Relaxed point defects in GeGa2MgO6 (R3)

Each is one defect in a periodic cell, named by the atoms that it adds and removes. Nearby atoms may have rearranged, and its site needn't be the most stable one. Unless it was free, the lattice is the bulk crystal's, which may come from another functional.

F in place of one O atom (FGa16Ge8Mg8O47, charge +1), relaxed in r2SCAN:
80
Lattice="-4.9881 -8.6396 0 -9.9762 0 0 -4.9881 -2.8799 -8.8968" pbc="T T T"
Ga -14.962 -8.631 -8.582
Ga -9.982 -8.636 -8.589
Ga -12.471 -4.311 -8.581
Ga -7.52 -4.339 -8.611
O -9.062 -10.17 -7.772
O -14.045 -10.144 -7.797
O -16.746 -8.67 -7.816
O -11.748 -8.685 -7.788
O -14.119 -7.062 -7.792
O -9.13 -7.076 -7.804
O -11.547 -5.83 -7.8
O -6.552 -5.813 -7.796
O -9.273 -4.363 -7.8
O -14.239 -4.321 -7.757
O -11.631 -2.75 -7.792
O -6.712 -2.756 -7.817
Ge -5.104 -2.864 -6.986
Ge -12.469 -7.194 -6.896
Ge -7.481 -7.186 -6.9
Ge -9.976 -2.877 -6.897
Mg -12.483 -10.062 -6.36
Mg -17.423 -10.033 -6.42
Mg -14.952 -5.755 -6.36
Mg -9.976 -5.76 -6.376
O -10.592 -10.268 -5.589
O -15.635 -10.231 -5.584
O -13.263 -8.419 -5.582
O -8.263 -8.431 -5.595
O -16.002 -7.261 -5.59
O -11.015 -7.27 -5.581
O -13.13 -5.887 -5.573
O -8.147 -5.903 -5.592
O -10.764 -4.114 -5.577
O -5.714 -4.068 -5.579
F -13.355 -2.945 -5.584
O -8.512 -2.949 -5.585
Ga -14.974 -8.638 -4.766
Ga -9.961 -8.635 -4.774
Ga -7.483 -4.328 -4.77
Ga -12.382 -4.414 -4.648
Ga -12.475 -7.235 -4.137
Ga -7.476 -7.2 -4.141
Ga -9.961 -2.878 -4.137
Ga -5.07 -2.884 -4.065
O -11.539 -8.739 -3.363
O -6.558 -8.721 -3.357
O -9.249 -7.254 -3.354
O -6.627 -5.628 -3.366
O -9.056 -4.405 -3.351
O -4.048 -4.372 -3.375
O -4.131 -1.353 -3.391
O -14.248 -7.239 -3.348
O -11.63 -5.676 -3.315
O -11.742 -2.943 -3.346
O -6.809 -2.928 -3.341
O -9.136 -1.314 -3.347
Ge -2.494 -1.447 -2.453
Ge -9.965 -5.773 -2.436
Ge -4.991 -5.761 -2.446
Ge -7.503 -1.431 -2.43
Mg -14.977 -8.636 -1.927
Mg -9.981 -8.649 -1.935
Mg -12.47 -4.323 -1.877
Mg -7.494 -4.314 -1.917
O -8.163 -8.795 -1.156
O -5.659 -4.464 -1.153
O -13.152 -8.78 -1.133
O -10.75 -6.999 -1.136
O -5.783 -6.99 -1.13
O -13.518 -5.83 -1.131
O -8.52 -5.82 -1.137
O -10.645 -4.474 -1.131
O -8.281 -2.66 -1.118
O -3.297 -2.672 -1.144
O -11.022 -1.507 -1.131
O -6.035 -1.508 -1.144
Ga -12.457 -7.2 -0.339
Ga -7.503 -7.2 -0.333
Ga -9.988 -2.885 -0.318
Ga -5.007 -2.881 -0.316

F in place of one O atom (FGa16Ge8Mg8O47, charge -1), loosely relaxed in r2SCAN:
80
Lattice="-4.9881 -8.6396 0 -9.9762 0 0 -4.9881 -2.8799 -8.8968" pbc="T T T"
Ga -14.961 -8.651 -8.554
Ga -9.981 -8.576 -8.616
Ga -12.472 -4.346 -8.588
Ga -7.529 -4.338 -8.598
O -8.898 -9.912 -7.922
O -14.195 -4.63 -7.912
O -6.82 -2.735 -7.862
O -14.078 -10.154 -7.773
O -11.733 -8.687 -7.78
O -16.696 -8.623 -7.782
O -14.107 -7.153 -7.759
O -9.127 -7.032 -7.802
O -11.538 -5.86 -7.798
O -6.58 -5.81 -7.779
O -9.293 -4.359 -7.787
O -11.656 -2.779 -7.77
Ge -5.021 -2.875 -7.108
Ge -12.475 -7.214 -6.887
Ge -7.483 -7.178 -6.889
Ge -10.006 -2.875 -6.883
Mg -12.463 -10.093 -6.353
Mg -17.466 -10.029 -6.444
Mg -9.991 -5.757 -6.38
Mg -14.965 -5.734 -6.369
O -15.665 -10.229 -5.576
O -13.256 -8.44 -5.559
O -8.275 -8.421 -5.579
O -16.009 -7.247 -5.562
O -11.027 -7.244 -5.562
O -13.14 -5.892 -5.564
O -8.187 -5.922 -5.567
O -10.769 -4.127 -5.555
O -8.544 -2.955 -5.568
O -10.706 -10.161 -5.438
O -5.802 -4.186 -5.439
F -13.21 -2.846 -5.351
Ga -14.984 -8.641 -4.774
Ga -9.984 -8.62 -4.744
Ga -7.509 -4.348 -4.746
Ga -12.396 -4.415 -4.629
Ga -5.099 -2.869 -4.173
Ga -12.494 -7.236 -4.131
Ga -7.487 -7.21 -4.131
Ga -9.971 -2.873 -4.129
O -6.566 -8.724 -3.354
O -14.264 -7.246 -3.36
O -4.054 -4.349 -3.375
O -9.151 -1.305 -3.356
O -11.575 -8.687 -3.282
O -9.27 -7.254 -3.34
O -11.625 -5.67 -3.318
O -6.665 -5.675 -3.295
O -9.066 -4.416 -3.346
O -11.7 -2.949 -3.276
O -6.807 -2.928 -3.318
O -4.147 -1.357 -3.343
Ge -4.983 -5.744 -2.473
Ge -9.971 -5.774 -2.418
Ge -7.512 -1.444 -2.436
Ge -2.51 -1.445 -2.447
Mg -10.003 -8.652 -1.925
Mg -14.987 -8.636 -1.933
Mg -12.461 -4.287 -1.89
Mg -7.487 -4.342 -1.929
O -8.189 -8.79 -1.182
O -13.504 -5.783 -1.239
O -5.662 -4.451 -1.151
O -8.266 -2.701 -1.209
O -13.172 -8.795 -1.125
O -10.775 -6.994 -1.119
O -5.77 -6.982 -1.133
O -8.523 -5.844 -1.124
O -10.64 -4.477 -1.122
O -3.301 -2.668 -1.12
O -11.036 -1.5 -1.132
O -6.042 -1.501 -1.115
Ga -12.512 -7.165 -0.358
Ga -7.489 -7.229 -0.321
Ga -9.955 -2.889 -0.336
Ga -5.009 -2.869 -0.304

F in place of one O atom (FGa16Ge8Mg8O47, atomic moments summing to 0.9 μB), loosely relaxed in r2SCAN:
80
Lattice="-4.9881 -8.6396 0 -9.9762 0 0 -4.9881 -2.8799 -8.8968" pbc="T T T"
Ga -7.541 -4.184 -8.668
Ga -10.011 -8.664 -8.598
Ga -14.979 -8.632 -8.583
Ga -12.449 -4.312 -8.587
O -14.04 -10.154 -7.809
O -9.065 -10.166 -7.802
O -16.727 -8.827 -7.819
O -11.788 -8.678 -7.809
O -14.154 -7.053 -7.795
O -9.274 -7.098 -7.805
O -11.568 -5.825 -7.794
F -6.434 -5.561 -7.828
O -14.223 -4.362 -7.813
O -9.238 -4.361 -7.79
O -11.61 -2.792 -7.792
O -6.642 -2.732 -7.808
Ge -7.583 -7.334 -6.866
Ge -12.486 -7.191 -6.896
Ge -9.972 -2.88 -6.889
Ge -4.995 -2.89 -6.905
Mg -17.456 -10.136 -6.376
Mg -12.475 -10.072 -6.379
Mg -9.987 -5.76 -6.368
Mg -14.954 -5.775 -6.339
O -15.634 -10.234 -5.577
O -10.655 -10.237 -5.588
O -8.29 -8.496 -5.558
O -13.26 -8.426 -5.59
O -11.026 -7.268 -5.58
O -13.141 -5.906 -5.574
O -10.759 -4.111 -5.576
O -5.784 -4.12 -5.606
O -13.518 -2.965 -5.583
O -8.519 -2.936 -5.586
O -15.986 -7.268 -5.535
O -8.194 -5.9 -5.527
Ga -14.96 -8.643 -4.761
Ga -10.003 -8.648 -4.757
Ga -12.464 -4.322 -4.758
Ga -7.49 -4.318 -4.774
Ga -12.47 -7.189 -4.138
Ga -7.477 -7.181 -4.134
Ga -9.973 -2.873 -4.141
Ga -4.988 -2.883 -4.147
O -11.538 -8.709 -3.358
O -6.555 -8.707 -3.353
O -6.759 -2.917 -3.367
O -14.227 -7.235 -3.33
O -9.254 -7.241 -3.349
O -11.627 -5.623 -3.345
O -6.629 -5.628 -3.348
O -9.064 -4.372 -3.327
O -4.055 -4.383 -3.349
O -11.749 -2.921 -3.348
O -9.123 -1.314 -3.347
O -4.146 -1.33 -3.34
Ge -7.467 -1.435 -2.454
Ge -2.488 -1.434 -2.477
Ge -9.981 -5.755 -2.449
Ge -4.983 -5.748 -2.447
Mg -7.475 -4.318 -1.955
Mg -14.956 -8.619 -1.932
Mg -9.981 -8.631 -1.937
Mg -12.475 -4.308 -1.913
O -8.157 -8.74 -1.169
O -10.759 -6.977 -1.167
O -5.671 -4.465 -1.166
O -8.228 -2.667 -1.161
O -11.011 -1.48 -1.154
O -13.128 -8.787 -1.141
O -5.788 -6.984 -1.141
O -13.515 -5.817 -1.13
O -8.535 -5.789 -1.138
O -10.667 -4.429 -1.095
O -3.259 -2.649 -1.099
O -6.006 -1.508 -1.14
Ga -9.909 -2.834 -0.389
Ga -12.463 -7.196 -0.323
Ga -7.5 -7.146 -0.323
Ga -4.994 -2.906 -0.311

F in place of one O atom (FGa16Ge8Mg8O47, charge +1), loosely relaxed in HSE06:
80
Lattice="-4.9881 -8.6396 0 -9.9762 0 0 -4.9881 -2.8799 -8.8968" pbc="T T T"
Ga -14.963 -8.632 -8.575
Ga -9.984 -8.632 -8.585
Ga -12.475 -4.309 -8.572
Ga -7.52 -4.339 -8.61
O -9.072 -10.168 -7.775
O -14.049 -10.147 -7.8
O -16.746 -8.665 -7.817
O -11.749 -8.679 -7.789
O -14.112 -7.067 -7.792
O -9.125 -7.079 -7.804
O -11.553 -5.83 -7.802
O -6.557 -5.813 -7.797
O -9.271 -4.356 -7.802
O -14.243 -4.312 -7.755
O -11.624 -2.753 -7.796
O -6.704 -2.759 -7.817
Ge -5.101 -2.861 -6.984
Ge -12.466 -7.191 -6.895
Ge -7.48 -7.185 -6.901
Ge -9.977 -2.876 -6.897
Mg -12.487 -10.06 -6.357
Mg -17.425 -10.034 -6.421
Mg -14.95 -5.755 -6.357
Mg -9.977 -5.761 -6.374
O -10.586 -10.268 -5.59
O -15.628 -10.231 -5.587
O -13.268 -8.412 -5.583
O -8.266 -8.425 -5.598
O -16.006 -7.27 -5.591
O -11.018 -7.278 -5.58
O -13.121 -5.888 -5.572
O -8.139 -5.902 -5.595
O -10.762 -4.108 -5.576
O -5.717 -4.06 -5.58
F -13.345 -2.95 -5.578
O -8.514 -2.956 -5.586
Ga -14.975 -8.641 -4.771
Ga -9.96 -8.635 -4.778
Ga -7.484 -4.329 -4.773
Ga -12.374 -4.42 -4.645
Ga -12.477 -7.238 -4.134
Ga -7.479 -7.199 -4.139
Ga -9.962 -2.875 -4.134
Ga -5.068 -2.884 -4.06
O -11.545 -8.741 -3.363
O -6.565 -8.72 -3.36
O -9.251 -7.248 -3.355
O -6.623 -5.631 -3.367
O -9.06 -4.403 -3.352
O -4.053 -4.372 -3.377
O -4.128 -1.357 -3.39
O -14.248 -7.234 -3.349
O -11.624 -5.681 -3.315
O -11.738 -2.94 -3.343
O -6.805 -2.924 -3.34
O -9.131 -1.317 -3.348
Ge -2.491 -1.448 -2.456
Ge -9.96 -5.769 -2.436
Ge -4.989 -5.76 -2.45
Ge -7.505 -1.431 -2.429
Mg -14.98 -8.637 -1.925
Mg -9.983 -8.65 -1.931
Mg -12.472 -4.322 -1.871
Mg -7.497 -4.315 -1.912
O -8.157 -8.797 -1.161
O -5.653 -4.465 -1.157
O -13.146 -8.78 -1.134
O -10.755 -6.99 -1.14
O -5.787 -6.981 -1.132
O -13.523 -5.838 -1.132
O -8.522 -5.83 -1.134
O -10.639 -4.477 -1.13
O -8.286 -2.652 -1.116
O -3.303 -2.664 -1.145
O -11.025 -1.516 -1.132
O -6.042 -1.516 -1.143
Ga -12.458 -7.201 -0.344
Ga -7.502 -7.205 -0.338
Ga -9.989 -2.888 -0.32
Ga -5.008 -2.884 -0.316

F in place of one O atom (FGa16Ge8Mg8O47, atomic moments summing to 0.9 μB), relaxed in HSE06:
80
Lattice="-4.9881 -8.6396 0 -9.9762 0 0 -4.9881 -2.8799 -8.8968" pbc="T T T"
Ga -14.962 -8.636 -8.562
Ga -9.98 -8.602 -8.602
Ga -12.467 -4.328 -8.585
Ga -7.525 -4.341 -8.608
O -8.992 -10.058 -7.863
O -14.228 -4.463 -7.855
O -14.061 -10.149 -7.789
O -11.739 -8.68 -7.786
O -16.725 -8.644 -7.802
O -14.104 -7.105 -7.778
O -9.122 -7.059 -7.805
O -11.543 -5.844 -7.803
O -6.573 -5.813 -7.788
O -9.278 -4.356 -7.797
O -11.635 -2.772 -7.779
O -6.748 -2.746 -7.846
Ge -5.076 -2.866 -7.058
Ge -12.467 -7.199 -6.89
Ge -7.48 -7.183 -6.893
Ge -9.984 -2.876 -6.89
Mg -17.442 -10.034 -6.428
Mg -9.979 -5.761 -6.374
Mg -14.955 -5.744 -6.361
Mg -12.474 -10.073 -6.35
O -15.638 -10.232 -5.583
O -13.261 -8.42 -5.572
O -8.269 -8.422 -5.589
O -16.007 -7.262 -5.578
O -11.022 -7.264 -5.572
O -13.124 -5.887 -5.571
O -8.157 -5.914 -5.581
O -10.756 -4.115 -5.564
O -8.525 -2.957 -5.578
O -10.632 -10.213 -5.526
O -5.763 -4.116 -5.515
F -13.253 -2.904 -5.438
Ga -14.977 -8.642 -4.777
Ga -9.969 -8.629 -4.765
Ga -7.49 -4.339 -4.764
Ga -12.372 -4.422 -4.634
Ga -12.48 -7.237 -4.13
Ga -7.483 -7.204 -4.133
Ga -9.959 -2.875 -4.126
Ga -5.079 -2.876 -4.121
O -6.564 -8.722 -3.362
O -14.252 -7.237 -3.358
O -4.052 -4.363 -3.376
O -4.131 -1.357 -3.366
O -9.134 -1.31 -3.355
O -11.558 -8.717 -3.326
O -9.258 -7.247 -3.345
O -11.619 -5.678 -3.314
O -6.637 -5.654 -3.334
O -9.061 -4.413 -3.349
O -11.71 -2.942 -3.302
O -6.801 -2.921 -3.331
Ge -4.98 -5.751 -2.463
Ge -2.496 -1.444 -2.453
Ge -9.963 -5.769 -2.422
Ge -7.504 -1.439 -2.433
Mg -14.981 -8.636 -1.932
Mg -9.993 -8.648 -1.926
Mg -12.459 -4.303 -1.875
Mg -7.488 -4.329 -1.923
O -8.169 -8.793 -1.17
O -13.513 -5.81 -1.186
O -5.653 -4.46 -1.152
O -8.27 -2.676 -1.166
O -13.153 -8.788 -1.134
O -10.769 -6.987 -1.126
O -5.779 -6.978 -1.136
O -8.522 -5.839 -1.129
O -10.629 -4.469 -1.122
O -3.301 -2.662 -1.135
O -11.031 -1.507 -1.132
O -6.037 -1.511 -1.129
Ga -12.492 -7.184 -0.345
Ga -7.494 -7.213 -0.337
Ga -9.963 -2.875 -0.322
Ga -5.006 -2.878 -0.317

F in place of one O atom (FGa16Ge8Mg8O47, charge -1), loosely relaxed in HSE06:
80
Lattice="-4.9881 -8.6396 0 -9.9762 0 0 -4.9881 -2.8799 -8.8968" pbc="T T T"
Ga -9.983 -8.578 -8.613
Ga -12.472 -4.344 -8.585
Ga -7.531 -4.335 -8.594
Ga -14.961 -8.648 -8.548
O -8.9 -9.911 -7.927
O -14.191 -4.626 -7.913
O -6.82 -2.737 -7.867
O -14.087 -10.153 -7.772
O -11.734 -8.68 -7.78
O -16.693 -8.612 -7.78
O -14.098 -7.16 -7.758
O -9.125 -7.035 -7.807
O -11.54 -5.86 -7.802
O -6.59 -5.811 -7.78
O -9.296 -4.356 -7.79
O -11.646 -2.785 -7.767
Ge -5.023 -2.874 -7.107
Ge -12.47 -7.212 -6.886
Ge -7.488 -7.175 -6.888
Ge -10 -2.879 -6.882
Mg -17.467 -10.029 -6.446
Mg -9.989 -5.759 -6.375
Mg -14.968 -5.732 -6.37
Mg -12.461 -10.096 -6.349
O -15.659 -10.231 -5.577
O -13.258 -8.434 -5.56
O -8.274 -8.418 -5.579
O -16.012 -7.254 -5.564
O -11.03 -7.252 -5.562
O -13.137 -5.893 -5.566
O -8.18 -5.921 -5.565
O -10.771 -4.121 -5.554
O -8.546 -2.959 -5.565
O -10.699 -10.159 -5.432
O -5.804 -4.18 -5.435
F -13.214 -2.856 -5.352
Ga -14.982 -8.643 -4.783
Ga -7.511 -4.347 -4.751
Ga -9.98 -8.617 -4.749
Ga -12.391 -4.422 -4.63
Ga -5.106 -2.867 -4.166
Ga -12.49 -7.237 -4.127
Ga -7.488 -7.209 -4.129
Ga -9.969 -2.876 -4.124
O -6.571 -8.725 -3.362
O -14.264 -7.239 -3.367
O -4.057 -4.351 -3.38
O -9.148 -1.307 -3.359
O -11.58 -8.691 -3.28
O -9.269 -7.25 -3.337
O -11.62 -5.676 -3.315
O -6.658 -5.678 -3.296
O -9.069 -4.423 -3.345
O -11.7 -2.942 -3.277
O -6.811 -2.922 -3.316
O -4.142 -1.358 -3.343
Ge -4.98 -5.745 -2.471
Ge -9.973 -5.775 -2.412
Ge -7.515 -1.445 -2.433
Ge -2.51 -1.44 -2.447
Mg -10.007 -8.652 -1.918
Mg -14.99 -8.635 -1.933
Mg -12.457 -4.284 -1.885
Mg -7.484 -4.344 -1.924
O -8.186 -8.789 -1.186
O -13.504 -5.787 -1.246
O -8.27 -2.698 -1.212
O -13.171 -8.797 -1.126
O -10.784 -6.988 -1.114
O -5.776 -6.977 -1.135
O -8.527 -5.852 -1.123
O -10.63 -4.471 -1.121
O -5.654 -4.452 -1.148
O -3.302 -2.66 -1.121
O -11.042 -1.505 -1.133
O -6.047 -1.51 -1.113
Ga -12.519 -7.165 -0.365
Ga -7.489 -7.231 -0.327
Ga -9.954 -2.883 -0.341
Ga -5.007 -2.87 -0.311
